Relaxed structures: P6/mmm ScB2(10-11) on Fm-3m Cu(111)

5 cells of ScB2(10-11) on 12 of Cu(111), with [4-51-3] along [1-21]; the film is strained by −1.9% and −3.6% in the plane and +0.6% along its normal. The learned potential PET-MAD placed the film on the substrate, for up to three pairs of terminations. DFT then relaxed up to 6 Å on each side of the interface, with the rest of the substrate held and the rest of the film rigid, and the same atoms of each slab alone.

The interface (60 B, 72 Cu and 30 Sc atoms), relaxed in r2SCAN+rVV10:
162
Lattice="0 8.7432 0 -7.5718 -4.3716 0 0 0 38.4" pbc="T T F"
Cu -5.047 -1.462 7.554
Cu -6.309 0.724 7.554
Cu -3.785 0.724 7.554
Cu -1.261 0.724 7.554
Cu -5.047 2.909 7.554
Cu -2.523 2.909 7.554
Cu 0.001 2.909 7.554
Cu -6.309 5.095 7.554
Cu -3.785 5.095 7.554
Cu -1.261 5.095 7.554
Cu -2.523 7.281 7.554
Cu 0.001 7.281 7.554
Cu -6.31 -0.734 9.582
Cu -3.786 -0.734 9.582
Cu -5.048 1.452 9.582
Cu -2.524 1.452 9.582
Cu 0 1.452 9.582
Cu -6.31 3.638 9.582
Cu -3.786 3.638 9.582
Cu -1.262 3.638 9.582
Cu -5.048 5.823 9.582
Cu -2.524 5.823 9.582
Cu 0 5.823 9.582
Cu -1.262 8.009 9.582
Cu -7.567 -4.369 11.614
Cu -6.305 -2.184 11.614
Cu -3.781 -2.184 11.614
Cu -7.567 0.002 11.614
Cu -5.043 0.002 11.614
Cu -2.519 0.002 11.614
Cu -6.305 2.188 11.614
Cu -3.781 2.188 11.614
Cu -1.257 2.188 11.614
Cu -5.043 4.374 11.614
Cu -2.519 4.374 11.614
Cu -1.257 6.559 11.614
Cu -2.522 -1.453 13.609
Cu -1.255 0.734 13.631
Cu -3.782 5.1 13.63
Cu -7.553 -1.464 13.675
Cu -5.044 -1.468 13.662
Cu -6.275 0.714 13.685
Cu -3.769 0.739 13.663
Cu -7.533 2.894 13.68
Cu -5.027 2.91 13.674
Cu -2.496 2.922 13.678
Cu -6.298 5.08 13.678
Cu -1.22 5.085 13.68
Cu -1.275 -0.734 15.59
Cu -2.521 5.853 15.589
Cu -6.302 -0.765 15.746
Cu -3.796 -0.716 15.674
Cu -0.017 1.413 15.681
Cu -5.006 1.479 15.745
Cu -2.505 1.472 15.729
Cu -3.751 3.689 15.68
Cu -5.046 5.816 15.727
Cu -7.473 1.407 15.792
Cu -6.252 3.615 15.805
Cu -1.202 3.616 15.806
Cu -1.27 6.567 17.543
Cu -2.455 4.552 17.645
Cu -0.116 8.602 17.647
Cu -6.427 -2.323 17.72
Cu -3.783 -2.121 17.706
Cu -5.081 0.029 17.735
Cu -2.573 -0.026 17.708
Cu -3.717 2.369 17.719
Cu -1.298 2.06 17.92
Cu -4.953 4.476 17.914
Cu -7.548 -0.101 18.082
Cu -6.203 2.229 18.08
B -1.552 -0.227 19.64
B -6.119 0.631 19.648
B -0.039 2.415 19.648
B -4.623 3.218 19.647
B -3.092 5.85 19.64
Sc -5.203 -1.64 19.943
Sc -3.694 0.975 19.944
Sc -2.186 3.594 19.971
Sc -6.718 4.488 19.971
Sc -0.664 6.226 19.97
B -2.771 -1.301 20.274
B -7.336 -0.401 20.334
B -1.261 1.348 20.297
B -5.833 2.201 20.334
B -4.31 4.81 20.296
B -3.74 -0.741 21.728
B -2.23 1.887 21.744
B -5.262 5.38 21.743
B -6.783 2.76 21.761
B -0.722 4.514 21.761
Sc -7.38 -2.128 22.092
Sc -1.323 -0.382 22.085
Sc -5.867 0.486 22.095
Sc -4.359 3.104 22.091
Sc -2.842 5.729 22.085
B -4.96 -1.786 22.46
B -3.446 0.837 22.461
B -1.94 3.465 22.474
B -6.483 4.339 22.474
B -0.431 6.091 22.479
B -7.419 -3.861 23.912
B -5.905 -1.239 23.907
B -4.392 1.381 23.907
B -2.878 4.004 23.912
B -1.364 6.629 23.915
Sc -3.488 -0.887 24.253
Sc -1.974 1.736 24.253
Sc -6.519 2.611 24.256
Sc -0.461 4.36 24.256
Sc -5.003 5.234 24.253
B -7.133 -2.28 24.627
B -1.075 -0.532 24.627
B -5.618 0.342 24.627
B -4.104 2.966 24.627
B -2.59 5.588 24.627
B -2.017 0.012 26.073
B -6.56 0.886 26.073
B -0.502 2.635 26.073
B -5.045 3.509 26.073
B -3.531 6.132 26.073
Sc -7.162 -4.01 26.431
Sc -5.648 -1.387 26.431
Sc -4.133 1.236 26.431
Sc -2.619 3.859 26.431
Sc -1.105 6.482 26.431
B -3.235 -1.032 26.784
B -1.721 1.591 26.784
B -6.264 2.465 26.784
B -0.206 4.213 26.784
B -4.75 5.088 26.784
B -5.676 -3.12 28.25
B -4.162 -0.498 28.25
B -2.647 2.125 28.25
B -7.191 3 28.25
B -1.133 4.748 28.25
Sc -1.742 -0.144 28.544
Sc -6.285 0.73 28.544
Sc -0.228 2.479 28.544
Sc -4.771 3.353 28.544
Sc -3.257 5.976 28.544
B -5.367 -1.549 28.961
B -3.852 1.074 28.961
B -2.338 3.697 28.961
B -6.881 4.571 28.961
B -0.824 6.319 28.961
B -6.361 -0.974 30.427
B -0.303 0.774 30.427
B -4.846 1.649 30.427
B -3.332 4.272 30.427
B -1.817 6.895 30.427
Sc -3.924 -0.632 30.838
Sc -2.41 1.991 30.838
Sc -6.953 2.866 30.838
Sc -0.896 4.614 30.838
Sc -5.439 5.489 30.838
B -1.555 -0.251 30.909
B -6.098 0.624 30.909
B -0.041 2.372 30.909
B -4.584 3.247 30.909
B -3.07 5.87 30.909

The strained slab of P6/mmm ScB2(10-11) alone (60 B and 30 Sc atoms), relaxed in r2SCAN+rVV10:
90
Lattice="0 8.7432 0 -7.5718 -4.3716 0 0 0 25.6" pbc="T T F"
B -7.542 -2.045 7.243
B -1.484 -0.297 7.243
B -6.027 0.577 7.243
B -4.513 3.2 7.243
B -2.999 5.823 7.243
Sc -5.163 -1.67 7.31
Sc -3.648 0.953 7.31
Sc -2.134 3.575 7.31
Sc -6.677 4.45 7.31
Sc -0.62 6.198 7.31
B -2.734 -1.324 7.732
B -7.277 -0.45 7.732
B -1.22 1.299 7.732
B -5.763 2.173 7.732
B -4.248 4.796 7.732
B -3.74 -0.743 9.184
B -2.226 1.88 9.184
B -6.769 2.754 9.184
B -0.712 4.503 9.184
B -5.255 5.377 9.184
Sc -7.355 -2.153 9.589
Sc -1.297 -0.405 9.589
Sc -5.84 0.469 9.589
Sc -4.326 3.092 9.589
Sc -2.812 5.715 9.589
B -4.944 -1.797 9.902
B -3.43 0.826 9.902
B -1.915 3.449 9.902
B -6.459 4.324 9.902
B -0.401 6.072 9.902
B -7.388 -3.883 11.363
B -5.873 -1.26 11.363
B -4.359 1.363 11.363
B -2.845 3.986 11.363
B -1.33 6.609 11.363
Sc -3.458 -0.906 11.701
Sc -1.944 1.717 11.701
Sc -6.487 2.591 11.701
Sc -0.429 4.34 11.701
Sc -4.972 5.214 11.701
B -7.102 -2.3 12.079
B -1.045 -0.551 12.079
B -5.588 0.323 12.079
B -4.073 2.946 12.079
B -2.559 5.569 12.079
B -1.986 -0.008 13.525
B -6.529 0.867 13.525
B -0.472 2.615 13.525
B -5.015 3.49 13.525
B -3.5 6.113 13.525
Sc -7.132 -4.029 13.883
Sc -5.617 -1.406 13.883
Sc -4.103 1.217 13.883
Sc -2.589 3.84 13.883
Sc -1.074 6.463 13.883
B -3.205 -1.052 14.236
B -1.69 1.571 14.236
B -6.233 2.446 14.236
B -0.176 4.194 14.236
B -4.719 5.069 14.236
B -5.646 -3.14 15.702
B -4.131 -0.517 15.702
B -2.617 2.106 15.702
B -7.16 2.981 15.702
B -1.103 4.729 15.702
Sc -1.712 -0.163 15.996
Sc -6.255 0.711 15.996
Sc -0.197 2.46 15.996
Sc -4.74 3.334 15.996
Sc -3.226 5.957 15.996
B -5.336 -1.569 16.413
B -3.822 1.054 16.413
B -2.307 3.677 16.413
B -6.851 4.552 16.413
B -0.793 6.3 16.413
B -6.33 -0.994 17.879
B -0.272 0.755 17.879
B -4.816 1.629 17.879
B -3.301 4.252 17.879
B -1.787 6.875 17.879
Sc -3.894 -0.651 18.29
Sc -2.38 1.972 18.29
Sc -6.923 2.846 18.29
Sc -0.865 4.595 18.29
Sc -5.408 5.469 18.29
B -1.525 -0.27 18.361
B -6.068 0.604 18.361
B -0.01 2.353 18.361
B -4.553 3.227 18.361
B -3.039 5.85 18.361
